Relaxed point defects in InAl3As4 (P-43m)

Each is one defect in a periodic cell, named by the atoms that it adds and removes. Nearby atoms may have rearranged, and its site needn't be the most stable one. Unless it was free, the lattice is the bulk crystal's, which may come from another functional.

Pd in place of one Al atom (Al17As24In6Pd, charge +3), relaxed in r2SCAN:
48
Lattice="-5.7798 -5.7798 5.7798 -5.7798 5.7798 5.7798 -5.7798 0 -11.5596" pbc="T T T"
In -5.85 0.065 -11.487
As -7.305 -1.502 -10.026
As -10.073 -1.513 -7.257
As -7.369 1.565 -7.327
As -10.105 4.319 -7.221
Al -8.617 -2.825 -5.794
In -5.707 0.062 -5.84
In -11.564 -0.046 -5.732
Al -8.728 2.95 -5.739
As -7.238 -1.459 -4.311
As -10.079 1.495 -4.265
As -9.994 -4.197 -4.188
As -13.14 -1.582 -4.182
Al -8.607 0.042 -2.956
Pd -11.566 -2.891 -2.857
Al -2.889 -0.015 -2.884
Al -11.563 2.903 -2.878
Al -14.506 0.031 -2.8
As -9.968 -1.582 -1.575
As -7.22 -4.27 -1.504
As -4.258 -1.522 -1.509
As -13.05 1.503 -1.486
As -7.283 1.518 -1.506
As -10.034 4.272 -1.513
Al -8.591 -2.957 0.04
In -11.554 -0.042 -0.033
In -5.792 -0.038 -0.035
Al -8.656 2.888 0.01
As -10.04 -4.264 1.514
As -13.05 -1.509 1.499
As -7.277 -1.501 1.516
As -10.025 1.465 1.475
As -4.336 1.513 1.523
As -7.29 4.264 1.528
Al -2.957 -0.023 2.845
Al -11.526 2.885 2.845
Al -11.545 -2.893 2.895
Al -5.787 -2.903 2.901
Al -8.664 -0.015 2.899
Al -14.387 -0.02 2.954
Al -5.814 2.889 2.954
As -7.3 -4.267 4.282
As -10.049 -1.503 4.278
As -7.306 1.464 4.325
Al -8.737 -2.954 5.76
In -11.538 -0.037 5.82
Al -8.677 2.879 5.793
As -10.052 1.507 7.305

Pd in place of one Al atom (Al17As24In6Pd, charge -3), relaxed in r2SCAN:
48
Lattice="-5.7798 -5.7798 5.7798 -5.7798 5.7798 5.7798 -5.7798 0 -11.5596" pbc="T T T"
As -7.291 -1.476 -10.034
Al -8.679 0.004 -8.576
As -7.302 1.523 -7.306
As -10.075 -1.532 -7.233
In -5.878 0.019 -5.805
Al -8.673 2.812 -5.807
Al -8.688 -2.967 -5.73
As -10.077 1.498 -4.25
As -10.057 -4.257 -4.231
As -13.088 -1.522 -4.241
As -7.309 -1.513 -4.238
Pd -11.567 -2.886 -2.873
Al -5.811 -2.873 -2.865
Al -2.9 0.031 -2.881
Al -11.571 2.879 -2.879
Al -8.696 -0.002 -2.82
As -7.311 -4.271 -1.496
As -10.038 -1.52 -1.517
As -4.29 -1.48 -1.49
As -13.065 1.499 -1.509
As -7.272 1.554 -1.497
As -10.069 4.301 -1.505
Al -8.692 -2.818 -0.004
In -17.258 0.019 0.041
In -11.511 -0.036 -0.047
In -5.797 0.03 0.025
Al -8.692 2.925 0.001
As -10.062 -4.279 1.484
As -13.062 -1.528 1.469
As -10.082 1.548 1.521
As -4.267 1.508 1.515
As -7.288 4.301 1.508
As -7.288 -1.481 1.553
Al -14.46 0.002 2.816
Al -11.556 -2.87 2.854
Al -5.803 -2.873 2.944
Al -8.679 0.06 2.9
Al -5.77 2.905 2.883
As -10.067 -1.483 4.248
As -7.298 -4.281 4.315
As -7.278 1.55 4.279
As -4.271 4.264 4.257
Al -8.662 -2.818 5.806
In -11.561 0.029 5.769
In -5.845 -0.037 5.839
Al -8.667 2.925 5.8
As -10.086 1.55 7.296
Al -8.66 -0.005 8.617

Pd in place of one Al atom (Al17As24In6Pd, charge -2, atomic moments summing to 0.7 μB), relaxed in r2SCAN:
48
Lattice="-5.7798 -5.7798 5.7798 -5.7798 5.7798 5.7798 -5.7798 0 -11.5596" pbc="T T T"
As -7.28 -1.449 -10.026
Al -8.674 0.063 -8.613
As -10.032 -1.502 -7.259
As -7.345 1.59 -7.253
Al -8.626 -2.936 -5.794
In -5.846 0.067 -5.809
In -11.507 -5.713 -5.736
Al -8.733 2.845 -5.745
As -10.016 -4.188 -4.284
As -7.276 -1.502 -4.274
As -10.099 1.464 -4.229
Pd -11.573 -2.883 -2.879
Al -5.791 -2.877 -2.879
Al -2.9 0.013 -2.88
Al -11.57 2.89 -2.881
Al -5.817 2.905 -2.918
Al -8.698 -0.052 -2.84
As -7.284 -4.255 -1.477
As -10.007 -1.583 -1.465
As -4.281 -1.495 -1.484
As -13.038 1.466 -1.531
As -7.305 1.522 -1.505
As -10.076 4.327 -1.516
In -11.522 -0.069 -0.036
In -5.803 0.019 0.013
Al -8.7 2.925 -0.015
Al -8.645 -2.85 0.056
As -10.062 -4.27 1.516
As -13.104 -1.499 1.496
As -10.074 1.526 1.498
As -4.294 1.526 1.498
As -7.297 4.288 1.505
As -7.263 -1.483 1.569
Al -5.765 -2.876 2.939
Al -8.679 0.047 2.901
Al -14.465 0.063 2.851
Al -5.792 2.902 2.9
As -10.094 -1.486 4.231
As -7.298 -4.272 4.285
As -7.286 1.526 4.304
As -4.301 4.275 4.29
Al -8.711 -2.85 5.746
In -5.831 -0.071 5.83
In -11.553 0.017 5.784
Al -8.659 2.925 5.818
As -7.348 -1.58 7.264
As -10.056 1.521 7.306
Al -8.659 -0.05 8.638

Pd in place of one Al atom (Al17As24In6Pd, atomic moments summing to 0.6 μB), relaxed in r2SCAN:
48
Lattice="-5.7798 -5.7798 5.7798 -5.7798 5.7798 5.7798 -5.7798 0 -11.5596" pbc="T T T"
As -7.293 -1.45 -10.018
As -10.041 -1.503 -7.274
As -7.431 1.623 -7.246
Al -8.557 -2.867 -5.852
In -5.77 0.112 -5.864
In -11.572 -5.668 -5.703
In -11.591 -0.102 -5.712
Al -8.785 2.917 -5.706
As -9.915 -4.161 -4.313
As -7.219 -1.464 -4.334
As -10.105 1.46 -4.239
Pd -11.563 -3.038 -2.891
Al -14.466 -0.043 -2.859
Al -8.657 -0.043 -2.92
Al -2.892 -0.005 -2.89
Al -11.561 2.906 -2.891
Al -5.797 2.884 -2.909
As -9.998 -1.629 -1.551
As -7.222 -4.264 -1.496
As -4.263 -1.516 -1.503
As -13.018 1.464 -1.542
As -7.311 1.496 -1.53
As -10.047 4.328 -1.543
In -11.526 -0.097 -0.072
Al -8.611 -2.912 0.019
In -5.802 -0.008 -0.021
Al -8.684 2.906 -0.029
As -10.039 -4.262 1.504
As -13.078 -1.498 1.494
As -7.27 -1.502 1.522
As -10.048 1.473 1.456
As -4.34 1.515 1.5
As -7.297 4.267 1.504
Al -5.769 -2.893 2.907
Al -8.672 0.002 2.891
Al -14.398 0.055 2.884
Al -2.942 0.055 2.896
Al -11.527 2.893 2.851
Al -5.818 2.89 2.93
As -7.305 -4.26 4.276
As -10.071 -1.509 4.256
As -7.295 1.47 4.328
As -4.346 4.312 4.332
Al -8.732 -2.912 5.764
In -11.534 -0.009 5.798
Al -8.658 2.905 5.812
As -7.347 -1.626 7.334
As -10.032 1.497 7.313

Pd in place of one Al atom (Al17As24In6Pd, charge +2, atomic moments summing to 0.6 μB), relaxed in r2SCAN:
48
Lattice="-5.7798 -5.7798 5.7798 -5.7798 5.7798 5.7798 -5.7798 0 -11.5596" pbc="T T T"
As -7.311 -1.49 -10.023
As -10.075 -1.516 -7.259
As -7.401 1.577 -7.33
In -5.717 0.087 -5.876
Al -8.596 -2.834 -5.81
In -11.624 -5.692 -5.69
In -11.581 -0.069 -5.719
Al -8.747 2.944 -5.747
As -7.218 -1.449 -4.338
As -10.088 1.49 -4.275
As -9.952 -4.197 -4.218
As -13.156 -1.58 -4.176
Al -8.609 0.033 -2.973
Pd -11.563 -2.926 -2.882
Al -2.89 -0.011 -2.891
Al -11.563 2.905 -2.89
Al -14.512 0.028 -2.809
As -9.961 -1.583 -1.603
As -7.205 -4.274 -1.516
As -4.262 -1.52 -1.517
As -13.042 1.496 -1.504
As -7.287 1.51 -1.525
As -10.031 4.288 -1.536
In -11.541 -0.067 -0.07
Al -8.593 -2.951 0.005
In -5.799 -0.029 -0.036
Al -8.662 2.892 -0.014
As -10.034 -4.261 1.494
As -13.048 -1.511 1.479
As -7.287 -1.505 1.501
As -10.029 1.46 1.453
As -4.356 1.506 1.517
As -7.294 4.263 1.517
Al -11.519 2.889 2.831
Al -11.547 -2.898 2.879
Al -5.798 -2.898 2.897
Al -14.367 -0.008 2.927
Al -8.671 -0.017 2.89
Al -2.974 -0.009 2.853
Al -5.826 2.89 2.948
As -7.31 -4.258 4.286
As -10.054 -1.51 4.273
As -7.312 1.46 4.327
As -4.345 4.328 4.34
Al -8.746 -2.946 5.778
In -11.537 -0.028 5.81
Al -8.679 2.889 5.796
As -10.055 1.509 7.306

Na in place of one Al atom (Al17As24In6Na, charge -2), relaxed in r2SCAN:
48
Lattice="-5.7798 -5.7798 5.7798 -5.7798 5.7798 5.7798 -5.7798 0 -11.5596" pbc="T T T"
As -7.292 -1.493 -10.04
Al -8.722 -0.048 -8.604
As -10.087 -1.564 -7.231
As -7.423 1.395 -7.217
Al -8.635 -2.961 -5.766
In -5.826 -0.009 -5.799
Al -8.708 2.818 -5.789
As -9.928 -4.374 -4.333
As -7.275 -1.52 -4.25
As -10.077 1.49 -4.244
Na -11.575 -2.86 -2.889
Al -5.789 -2.888 -2.869
Al -2.891 0.003 -2.89
Al -11.563 2.881 -2.89
Al -8.627 0.028 -2.845
As -7.286 -4.289 -1.504
As -4.28 -1.498 -1.496
As -13.046 1.492 -1.533
As -7.233 1.559 -1.512
As -10.047 4.283 -1.522
As -9.887 -1.417 -1.42
Al -8.629 -2.847 0.02
In -17.289 -0.006 0.017
In -11.512 -0.018 -0.032
In -5.792 0.007 0.01
Al -8.673 2.907 -0.015
As -13.035 -1.558 1.448
As -10.034 -4.294 1.475
As -10.065 1.539 1.51
As -4.278 1.492 1.508
As -7.28 4.285 1.495
As -7.269 -1.489 1.56
Al -11.531 -2.886 2.832
Al -14.402 -0.044 2.824
Al -5.816 -2.889 2.946
Al -8.672 0.043 2.891
Al -5.777 2.894 2.872
As -10.073 -1.492 4.22
As -7.31 -4.294 4.307
As -7.279 1.541 4.269
As -4.282 4.259 4.25
Al -8.714 -2.848 5.762
In -11.547 0.006 5.767
In -5.822 -0.015 5.802
Al -8.667 2.907 5.797
As -7.455 -1.407 7.188
As -10.108 1.558 7.294
Al -8.712 0.028 8.625

Na in place of one Al atom (Al17As24In6Na, charge +2, atomic moments summing to 1 μB), relaxed in r2SCAN:
48
Lattice="-5.7798 -5.7798 5.7798 -5.7798 5.7798 5.7798 -5.7798 0 -11.5596" pbc="T T T"
As -7.556 1.257 -7.05
Al -8.592 -2.861 -5.812
In -11.538 0.008 -5.794
In -5.665 -0.008 -5.786
Al -8.765 2.904 -5.722
As -9.833 -4.407 -4.397
As -7.243 -1.484 -4.296
As -10.101 1.49 -4.232
Al -2.879 -0.028 -2.886
Al -8.571 0.07 -2.94
Al -11.574 2.909 -2.885
Na -11.666 -2.851 -2.84
As -7.237 -4.285 -1.511
As -4.268 -1.518 -1.516
As -13.05 1.495 -1.53
As -7.232 1.538 -1.505
As -10.022 4.261 -1.54
As -9.763 -1.328 -1.333
Al -8.561 -2.94 0.045
In -11.578 -0.009 -0.022
In -5.773 -0.016 -0.015
In -0.051 0.023 0.031
Al -8.653 2.892 -0.026
As -10.007 -4.273 1.509
As -13.037 -1.546 1.469
As -7.259 -1.472 1.536
As -1.522 -1.507 1.522
As -10.035 1.513 1.479
As -4.3 1.501 1.514
As -7.286 4.264 1.503
Al -11.526 -2.896 2.858
Al -5.826 -2.909 2.914
Al -2.987 -0.072 2.866
Al -14.354 -0.048 2.91
Al -8.676 0.008 2.881
Al -11.538 2.884 2.88
Al -5.805 2.885 2.893
As -10.079 -1.487 4.225
As -7.315 -4.282 4.284
As -4.318 -1.562 4.3
As -7.315 1.512 4.283
As -4.303 4.282 4.286
Al -8.764 -2.923 5.722
In -11.542 -0.026 5.785
Al -8.68 2.898 5.795
As -7.569 -1.294 7.079
As -10.108 1.549 7.277
Al -8.77 0.074 8.698

Na in place of one Al atom (Al17As24In6Na, charge +4), loosely relaxed in r2SCAN:
48
Lattice="-5.7798 -5.7798 5.7798 -5.7798 5.7798 5.7798 -5.7798 0 -11.5596" pbc="T T T"
As -7.48 1.519 -7.458
In -5.902 0.009 -5.826
Al -8.733 2.911 -5.786
Al -8.83 -2.776 -5.661
As -10.351 -4.253 -4.379
As -7.412 -1.414 -4.222
As -10.129 1.525 -4.235
As -12.39 -2.855 -3.683
Al -2.974 -0.009 -3.051
Al -11.644 2.97 -2.941
Al -8.61 0.242 -2.797
As -4.296 -1.614 -1.723
As -7.415 -4.202 -1.552
Na -10.555 -3.238 -1.605
As -7.11 1.674 -1.593
As -13.221 1.711 -1.495
As -10.16 4.26 -1.486
As -9.682 -0.671 -0.708
In -12.095 -0.103 -0.156
In -5.755 -0.048 -0.208
Al -8.594 2.912 -0.116
Al -8.44 -2.741 0.256
As -9.833 1.195 1.189
As -10.089 -4.19 1.37
As -1.589 -1.501 1.442
As -4.366 1.426 1.423
As -7.319 4.301 1.409
As -13.21 -1.504 1.621
As -7.028 -1.42 1.607
Al -11.674 2.818 2.745
Al -5.815 2.897 2.737
Al -3.043 -0.068 2.801
Al -5.77 -2.977 2.905
Al -11.373 -2.755 2.893
Al -8.549 -0.058 2.918
Al -14.667 0.049 2.922
As -7.344 -4.368 4.143
As -7.33 1.604 4.219
As -4.259 4.222 4.152
As -4.352 -1.555 4.286
As -9.838 -1.516 4.391
In -5.642 0.236 5.541
In -11.606 -0.043 5.636
In -5.884 5.663 5.611
Al -8.721 2.933 5.717
Al -8.49 -3.154 5.911
As -10.141 1.523 7.134
Al -9.053 0.365 8.894

Na in place of one Al atom (Al17As24In6Na, charge +1, atomic moments summing to 0.5 μB), relaxed in r2SCAN:
48
Lattice="-5.7798 -5.7798 5.7798 -5.7798 5.7798 5.7798 -5.7798 0 -11.5596" pbc="T T T"
As -7.464 1.429 -7.223
Al -8.565 -2.851 -5.847
In -5.763 0.041 -5.84
Al -8.74 2.877 -5.774
As -9.739 -4.508 -4.514
As -7.234 -1.488 -4.301
As -10.092 1.49 -4.263
Na -11.436 -2.912 -2.959
Al -8.58 0.064 -2.951
Al -2.895 -0.027 -2.898
Al -11.554 2.908 -2.905
As -13.033 1.485 -1.557
As -7.237 -4.292 -1.51
As -4.276 -1.515 -1.511
As -7.247 1.54 -1.518
As -10.043 4.282 -1.534
As -9.765 -1.328 -1.337
Al -8.573 -2.94 0.046
In -11.567 -0.015 -0.026
In -5.795 -0.016 -0.016
In -0.08 0.004 0.007
Al -8.667 2.899 -0.027
As -10.029 -4.291 1.483
As -13.03 -1.567 1.453
As -7.268 -1.489 1.538
As -1.538 -1.503 1.535
As -10.041 1.508 1.48
As -4.324 1.492 1.505
As -7.289 4.266 1.496
Al -11.519 -2.905 2.851
Al -5.814 -2.904 2.919
Al -14.332 -0.076 2.908
Al -8.674 0.009 2.885
Al -2.976 -0.025 2.895
Al -11.541 2.886 2.875
Al -5.81 2.883 2.893
As -10.069 -1.502 4.23
As -7.333 -4.273 4.275
As -4.314 -1.543 4.298
As -7.304 1.504 4.291
As -4.315 4.284 4.283
Al -8.759 -2.915 5.752
In -11.534 -0.026 5.786
In -5.803 -0.029 5.799
Al -8.681 2.896 5.792
As -7.51 -1.407 7.184
As -10.097 1.542 7.288
Al -8.754 0.045 8.678

Na in place of one Al atom (Al17As24In6Na, charge +3, atomic moments summing to 0.4 μB), relaxed in r2SCAN:
48
Lattice="-5.7798 -5.7798 5.7798 -5.7798 5.7798 5.7798 -5.7798 0 -11.5596" pbc="T T T"
As -7.292 1.555 -7.344
Al -8.725 -2.79 -5.851
Al -8.751 2.916 -5.864
In -5.923 -0.122 -5.661
As -10.086 -4.238 -4.357
As -10.16 1.515 -4.364
As -7.419 -1.529 -4.207
As -11.667 -2.623 -3.157
Al -2.939 0.041 -2.961
Al -8.727 0.124 -2.951
Al -11.583 2.97 -2.976
Al -5.793 -2.863 -2.904
As -4.312 -1.436 -1.558
As -7.331 1.57 -1.551
As -10.105 4.339 -1.556
Na -10.217 -4.271 -1.483
As -7.296 -4.246 -1.529
As -10.074 -1.419 -1.549
As -13.065 1.602 -1.53
In -5.782 0.098 -0.074
Al -8.727 2.938 -0.061
In -11.628 0.038 -0.037
In -0.114 0.032 -0.027
Al -8.559 -2.769 0.062
As -10.09 -4.225 1.44
As -13.099 -1.529 1.39
As -10.117 1.556 1.432
As -1.581 -1.468 1.468
As -7.275 -1.339 1.505
As -4.28 1.623 1.476
As -7.359 4.279 1.481
Al -11.608 -2.869 2.822
Al -5.799 -2.774 2.839
Al -14.366 -0.052 2.792
Al -8.727 0.116 2.844
Al -2.93 0.07 2.82
Al -5.853 2.929 2.863
As -7.283 -4.226 4.173
As -10.146 -1.401 4.17
As -4.337 -1.406 4.257
As -7.335 1.526 4.282
Al -8.916 -3.012 5.455
Al -8.709 2.965 5.706
In -11.646 -0.017 5.78
In -5.987 -0.113 5.862
As -10.153 1.602 7.174
Al -8.999 0.378 8.873
As -10.11 -1.448 9.999

Na in place of one Al atom (Al35As48In12Na, atomic moments summing to 1 μB), relaxed in r2SCAN:
96
Lattice="5.7798 11.5596 5.7798 5.7798 5.7798 -11.5596 -5.7798 11.5596 -5.7798" pbc="T T T"
Al -0.008 14.47 -14.452
Al 2.885 11.57 -14.443
As 1.51 15.853 -13.077
As 4.273 13.058 -13.048
In 5.762 5.819 -11.567
Al 2.855 8.739 -11.563
In -0.011 11.587 -11.576
Al 2.89 14.459 -11.571
In 5.722 11.525 -11.499
In 0.026 17.336 -11.535
Al 2.961 20.255 -11.52
As 1.481 13.108 -10.077
As 4.284 15.834 -10.064
As 1.523 18.864 -10.054
As 4.187 10.042 -10.047
As 7.288 13.051 -10.049
As -1.535 15.84 -10.049
As 4.319 21.639 -10.015
As 7.291 24.65 -10.045
Al -2.886 11.575 -8.68
Al 2.859 11.566 -8.743
Al 5.783 14.44 -8.675
Al 0.009 14.483 -8.695
Al 2.897 17.333 -8.68
Al 8.676 17.336 -8.66
Al 5.79 20.228 -8.662
Al 2.881 23.124 -8.672
Na 5.804 8.508 -8.541
As 1.478 10.084 -7.306
As -1.48 13.086 -7.332
As 4.252 13.059 -7.32
As 1.509 15.846 -7.293
As 7.277 15.836 -7.287
As 4.262 18.851 -7.299
As 10.028 18.878 -7.282
As 1.494 21.622 -7.291
As 7.255 21.635 -7.308
As 4.254 24.653 -7.298
As 7.484 10.161 -7.173
As 3.969 7.062 -7.065
Al -2.887 8.685 -5.772
In -0.005 11.588 -5.794
In 5.778 11.565 -5.825
Al 2.885 14.439 -5.8
Al -2.83 14.487 -5.827
Al 8.663 14.457 -5.783
In 5.762 17.343 -5.792
In 0.016 17.361 -5.786
Al 2.89 20.24 -5.789
Al 2.794 8.723 -5.734
As -4.042 12.932 -4.423
As -1.448 10.027 -4.289
As 4.278 10.067 -4.294
As 1.51 13.068 -4.276
As 7.274 13.07 -4.28
As 4.257 15.831 -4.294
As -1.475 15.855 -4.281
As 10.046 15.854 -4.284
As 1.522 18.859 -4.275
As 7.254 18.86 -4.296
As 4.272 21.631 -4.29
As 1.466 7.271 -4.247
Al -0.002 2.901 -2.879
Al 2.877 5.788 -2.876
Al -0.005 8.657 -2.855
Al 5.774 8.675 -2.899
Al -2.812 11.524 -2.893
Al 2.879 11.543 -2.896
Al 5.731 14.423 -2.908
Al 0.01 14.456 -2.89
Al 2.885 17.332 -2.893
Al 8.556 17.281 -2.927
Al -2.829 17.376 -2.88
Al 5.765 20.238 -2.896
Al 0.03 20.26 -2.895
As 1.486 4.296 -1.488
As 4.272 7.297 -1.51
As 1.511 10.044 -1.495
As -1.483 13.07 -1.5
As 4.244 13.055 -1.507
As 1.504 15.842 -1.496
As 7.203 15.797 -1.5
As -1.464 18.899 -1.503
As 4.254 18.858 -1.518
As 1.52 21.639 -1.502
Al 2.889 8.66 0.014
In 0.016 11.563 0.003
In 5.772 11.569 -0.003
Al 2.884 14.45 0.007
Al 8.647 14.458 -0.009
In 0.009 17.364 0.005
In 5.744 17.353 0.001
As 4.279 10.059 1.506
As 1.515 13.063 1.516
As 7.275 13.077 1.507
As 4.263 15.837 1.513

Na in place of one Al atom (Al35As48In12Na, charge -1, atomic moments summing to 0.5 μB), relaxed in r2SCAN:
96
Lattice="5.7798 11.5596 5.7798 5.7798 5.7798 -11.5596 -5.7798 11.5596 -5.7798" pbc="T T T"
Al 0.005 14.462 -14.45
As 4.253 13.072 -13.069
As 1.498 15.852 -13.061
Al 2.853 8.709 -11.56
In 0.006 11.571 -11.57
Al 2.881 14.458 -11.565
In -0.045 17.367 -11.579
In 5.727 11.551 -11.535
Al 2.945 20.251 -11.534
As 4.15 10.11 -10.116
As 1.481 13.101 -10.063
As 4.286 15.826 -10.059
As 1.515 18.843 -10.074
As -1.519 15.834 -10.048
As 4.315 21.618 -10.021
Na 5.839 8.611 -8.687
Al -2.872 11.561 -8.677
Al 2.853 11.562 -8.719
Al 5.787 14.428 -8.674
Al 0.006 14.48 -8.693
Al 2.886 17.329 -8.688
Al 0.006 20.219 -8.687
Al 5.789 20.219 -8.666
Al 2.894 23.115 -8.669
Al 8.667 23.111 -8.67
As 1.503 10.049 -7.287
As 4.27 13.043 -7.307
As -1.468 13.072 -7.326
As 1.518 15.83 -7.285
As 7.284 15.823 -7.282
As 4.266 18.835 -7.303
As 10.039 18.852 -7.271
As 1.504 21.61 -7.29
As 7.258 21.614 -7.31
As 4.27 24.636 -7.292
As 4.099 7.189 -7.215
As 7.476 10.145 -7.198
In -0.002 5.774 -5.774
Al 2.841 8.622 -5.76
Al -2.875 8.662 -5.775
In 5.805 11.538 -5.811
In -5.772 11.572 -5.773
In 0.006 11.558 -5.795
Al 2.897 14.422 -5.792
Al -2.828 14.458 -5.817
Al 8.68 14.454 -5.768
In 0.02 17.347 -5.786
In 5.774 17.337 -5.784
Al 2.901 20.227 -5.789
As -4.032 12.912 -4.417
As -1.446 10.012 -4.285
As 4.28 10.034 -4.304
As 1.511 13.053 -4.274
As 7.284 13.064 -4.269
As -1.474 15.846 -4.28
As 4.27 15.817 -4.288
As 10.051 15.849 -4.266
As 1.531 18.845 -4.276
As 7.277 18.83 -4.279
As 4.286 21.612 -4.286
As 1.477 7.26 -4.226
Al 0.001 2.88 -2.873
Al 2.883 5.763 -2.871
Al 0.003 8.639 -2.86
Al -2.815 11.501 -2.893
Al 2.891 11.521 -2.907
Al 0.009 14.441 -2.891
Al 5.745 14.41 -2.893
Al 2.895 17.319 -2.89
Al 8.608 17.296 -2.854
Al -2.822 17.369 -2.859
Al 5.787 20.221 -2.892
Al 0.042 20.252 -2.899
As 1.491 4.275 -1.482
As 4.279 7.286 -1.509
As 1.513 10.038 -1.497
As 4.242 13.04 -1.51
As -1.485 13.057 -1.5
As 1.505 15.829 -1.495
As 7.227 15.776 -1.501
As 4.272 18.835 -1.514
As -1.454 18.903 -1.506
As 1.534 21.618 -1.508
Al 2.89 8.649 0.01
In 0.018 11.555 0.003
In 5.78 11.561 -0.006
Al 2.889 14.44 0.011
Al 8.663 14.446 0.003
In 0.002 17.35 0.002
As 1.516 7.259 1.512
As 4.285 10.048 1.5
As 1.52 13.05 1.519
As 7.284 13.06 1.51
As 4.277 15.824 1.51
As 1.512 18.85 1.509
Al 2.905 11.543 2.904
